Relaxed structures from a DFT study of Ta(NMe2)5 adsorbed on a free monolayer of MoS2

They can include metastable forms and reference structures, such as a clean host or a free molecule. Learned potentials proposed many of the starting structures, and made any amorphous part.

A slab (C10H30Mo16N5S32Ta), relaxed in r2SCAN+rVV10 with the first atom held:
94
Lattice="12.6927 0 0 -6.3464 10.9922 0 0 0 27" pbc="T T F"
S 1.587 0.916 5
S 4.761 0.916 5.003
S 7.933 0.913 5.004
S 11.107 0.915 5.003
S 0.001 3.664 5.007
S 3.173 3.663 5.004
S 6.348 3.662 5.003
S 9.523 3.664 5.003
S -1.585 6.41 5.007
S 1.589 6.41 5.007
S 4.759 6.41 5.003
S 7.937 6.411 5.002
S -3.167 9.157 5.001
S 0.004 9.158 5.005
S 3.175 9.158 5.006
S 6.346 9.158 5
Mo 0.001 1.83 6.559
Mo 3.172 1.83 6.558
Mo 6.347 1.831 6.559
Mo 9.519 1.832 6.557
Mo -1.586 4.579 6.562
Mo 1.588 4.578 6.563
Mo 4.762 4.579 6.558
Mo 7.935 4.578 6.557
Mo -3.171 7.328 6.561
Mo 0.002 7.326 6.561
Mo 3.176 7.327 6.563
Mo 6.348 7.325 6.555
Mo -4.757 10.073 6.551
Mo -1.583 10.076 6.559
Mo 1.59 10.075 6.561
Mo 4.762 10.075 6.56
S 1.586 0.905 8.11
S 4.759 0.918 8.112
S 7.933 0.915 8.116
S 11.104 0.919 8.112
S 0.001 3.66 8.119
S 3.177 3.663 8.114
S 6.348 3.663 8.115
S 9.519 3.662 8.116
S -1.586 6.412 8.119
S 1.589 6.41 8.119
S 4.764 6.41 8.116
S 7.933 6.408 8.112
S -3.17 9.165 8.112
S 0.004 9.157 8.114
S 3.178 9.16 8.119
S 6.352 9.155 8.108
H 5.539 10.437 10.491
H -0.893 10.596 10.497
H 3.195 1.711 10.617
H 1.648 2.575 10.555
H -3.322 7.49 10.569
H 7.823 8.353 10.619
H 0.093 0.895 10.965
H -1.776 9.145 11
C 2.48 2.277 11.217
C -4.162 7.785 11.223
C 12.244 0.033 11.35
C -1.241 10.019 11.367
H 2.964 3.213 11.54
H 8.043 6.848 11.539
H 5.314 1.608 11.678
H 5.69 8.445 11.674
H 11.346 0.388 11.879
H -0.337 9.681 11.898
N 6.736 10.215 12.21
N -2.083 10.833 12.22
N 2.02 1.5 12.337
N -3.715 8.559 12.352
H 0.216 2.606 12.518
C 4.995 1.049 12.57
H -1.912 7.454 12.557
C 6.003 9.01 12.565
Ta -4.021 10.527 12.785
H 5.909 0.79 13.125
C 1.07 2.266 13.123
C -2.776 7.792 13.149
H 5.086 9.271 13.112
H 4.389 1.71 13.19
H 6.606 8.354 13.193
H 1.547 3.164 13.541
H -3.259 6.891 13.556
H 0.676 1.674 13.951
H -2.397 8.38 13.986
N -4.027 10.532 14.762
H 6.6 10.191 14.951
H -1.962 10.873 14.96
C -5.21 10.325 15.576
C -2.848 10.745 15.58
H 0.961 0.194 16.236
H 3.385 0.645 16.211
H -5.1 9.438 16.214
H -2.676 9.889 16.249

A slab (C10H30Mo16N5S32Ta), relaxed in r2SCAN+rVV10 with the first atom held:
94
Lattice="12.6927 0 0 -6.3464 10.9922 0 0 0 27" pbc="T T F"
S 1.587 0.916 5
S 4.766 0.916 4.999
S 7.936 0.917 5.005
S 11.108 0.916 5.003
S 0.006 3.666 5.002
S 3.18 3.666 4.999
S 6.352 3.665 5.002
S 9.526 3.664 5.002
S -1.582 6.413 5.002
S 1.593 6.414 5.002
S 4.765 6.414 5.005
S 7.937 6.414 5.002
S -3.171 9.161 5.002
S 0.007 9.161 5.002
S 3.177 9.161 5.005
S 6.351 9.161 5.005
Mo 0.003 1.834 6.557
Mo 3.177 1.832 6.551
Mo 6.35 1.834 6.559
Mo 9.523 1.833 6.559
Mo -1.581 4.582 6.558
Mo 1.595 4.581 6.556
Mo 4.766 4.581 6.558
Mo 7.94 4.582 6.556
Mo -3.168 7.329 6.557
Mo 0.005 7.329 6.557
Mo 3.179 7.329 6.561
Mo 6.352 7.329 6.56
Mo -4.756 10.079 6.56
Mo -1.582 10.076 6.555
Mo 1.59 10.077 6.561
Mo 4.764 10.076 6.558
S 1.589 0.924 8.111
S 4.76 0.913 8.108
S 7.935 0.918 8.117
S 11.108 0.914 8.111
S 0.008 3.669 8.111
S 3.18 3.656 8.11
S 6.356 3.669 8.111
S 9.526 3.666 8.115
S -1.581 6.414 8.114
S 1.59 6.414 8.112
S 4.765 6.411 8.117
S 7.94 6.413 8.115
S -3.167 9.159 8.112
S 0.002 9.16 8.115
S 3.178 9.161 8.116
S 6.351 9.163 8.117
H 5.536 2.224 10.477
H -0.729 2.365 10.463
H 3.236 0.106 10.625
H 1.596 4.503 10.598
H 3.155 5.346 10.568
H -4.666 10.251 10.585
H 0.18 0.932 10.966
H 4.656 3.674 10.987
C 2.304 5.061 11.212
C -3.823 10.542 11.235
C -0.36 1.801 11.333
C 5.186 2.795 11.35
H 1.825 6.004 11.522
H 5.38 0.211 11.627
H -0.565 4.389 11.57
H -3.345 9.603 11.558
H 11.44 1.457 11.879
H 6.089 3.125 11.887
N 4.337 1.976 12.192
N 0.481 2.637 12.166
N 2.728 4.281 12.345
N 2.085 0.338 12.358
C 5.063 0.761 12.527
C -0.253 3.853 12.48
H 4.548 5.352 12.568
H 6.611 10.255 12.562
Ta 2.405 2.311 12.769
H -1.171 3.608 13.033
H 4.455 0.094 13.138
H 5.978 1.008 13.084
H 0.348 4.53 13.087
C 3.669 5.037 13.151
C -5.214 10.58 13.156
H 3.198 5.95 13.543
H -4.746 9.673 13.566
H 0.761 0.186 13.989
H 4.024 4.447 13.997
N 2.392 2.32 14.744
H 0.376 2.886 14.92
H 4.404 1.746 14.951
C 1.237 2.665 15.549
C 3.537 1.984 15.567
H 3.322 1.117 16.208
H 0.965 1.836 16.219
H 3.807 2.821 16.226
H 1.441 3.543 16.178

A slab (C10H30Mo16N5S32Ta), relaxed in r2SCAN+rVV10 with the first atom held:
94
Lattice="12.6927 0 0 -6.3464 10.9922 0 0 0 27" pbc="T T F"
S 1.587 0.916 5
S 4.764 0.913 4.999
S 7.935 0.916 5.003
S 11.107 0.915 5.004
S 0.001 3.663 4.999
S 3.175 3.664 4.998
S 6.349 3.661 4.999
S 9.52 3.661 4.999
S -1.585 6.413 4.999
S 1.589 6.41 5.002
S 4.761 6.412 5
S 7.935 6.412 4.999
S -3.172 9.16 5
S 0.004 9.159 5
S 3.177 9.159 5.003
S 6.347 9.161 5.001
Mo 0.002 1.832 6.557
Mo 3.177 1.831 6.551
Mo 6.348 1.83 6.558
Mo 9.521 1.832 6.559
Mo -1.587 4.581 6.552
Mo 1.587 4.578 6.556
Mo 4.763 4.58 6.553
Mo 7.935 4.579 6.554
Mo -3.172 7.328 6.555
Mo 0.003 7.326 6.555
Mo 3.175 7.326 6.558
Mo 6.348 7.327 6.554
Mo -4.759 10.077 6.556
Mo -1.584 10.073 6.555
Mo 1.59 10.076 6.556
Mo 4.762 10.075 6.559
S 1.594 0.92 8.11
S 4.758 0.91 8.11
S 7.933 0.915 8.116
S 11.109 0.916 8.116
S -0.006 3.666 8.107
S 3.178 3.663 8.107
S 6.35 3.666 8.109
S 9.521 3.666 8.112
S -1.586 6.412 8.111
S 1.588 6.409 8.114
S 4.763 6.41 8.112
S 7.934 6.411 8.111
S -3.174 9.159 8.11
S 0.007 9.157 8.107
S 3.175 9.159 8.114
S 6.348 9.156 8.111
H -1.601 9.29 10.441
H 1.579 3.585 10.453
H 6.112 1.934 10.589
H 4.561 2.792 10.621
H -4.603 10.068 10.608
H -6.152 10.928 10.581
H 0.806 2.082 10.979
H -0.827 10.784 10.993
C 5.415 2.498 11.234
C -5.455 10.362 11.224
C 1.265 3.002 11.332
C -1.294 9.861 11.331
H 5.95 3.411 11.542
H 6.701 9.45 11.53
H 3.332 4.555 11.623
H -3.365 8.308 11.592
H 0.5 3.605 11.845
H -0.536 9.249 11.843
N 2.397 2.734 12.195
N -2.432 10.124 12.187
N 1.32 0.144 12.359
N 4.989 1.72 12.368
C 3.029 4.002 12.525
C -3.067 8.853 12.502
H 6.87 0.756 12.581
H -0.558 1.114 12.572
Ta 3.155 0.931 12.785
H -2.364 8.203 13.043
H 3.911 3.853 13.147
H 2.322 4.646 13.068
H -3.953 8.996 13.119
C 0.175 0.539 13.158
C 6.135 1.328 13.168
H 5.997 10.646 13.548
H 6.655 2.214 13.56
H 5.83 0.709 14.013
H 0.481 1.154 14.006
N 3.154 0.924 14.76
H -2.579 9.915 14.944
H 2.545 2.926 14.958
C 2.818 2.073 15.578
C -2.855 10.762 15.57
H 1.97 1.848 16.24
H 3.665 2.366 16.214
H -3.703 10.462 16.202
H -2.01 10.984 16.236
